Relaxed crystal structures

Tc2Fe4Ga2C (P4/mmm), relaxed in r2SCAN:
{"group": "P4/mmm", "cell": {"a": 4.116, "c": 6.61}, "sites": [["Tc", "2e", 0, 0.5, 0.5], ["Fe", "2f", 0, 0.5, 0], ["Fe", "2g", 0, 0, 0.2085], ["Ga", "2h", 0.5, 0.5, 0.2414], ["C", "1b", 0, 0, 0.5]]}
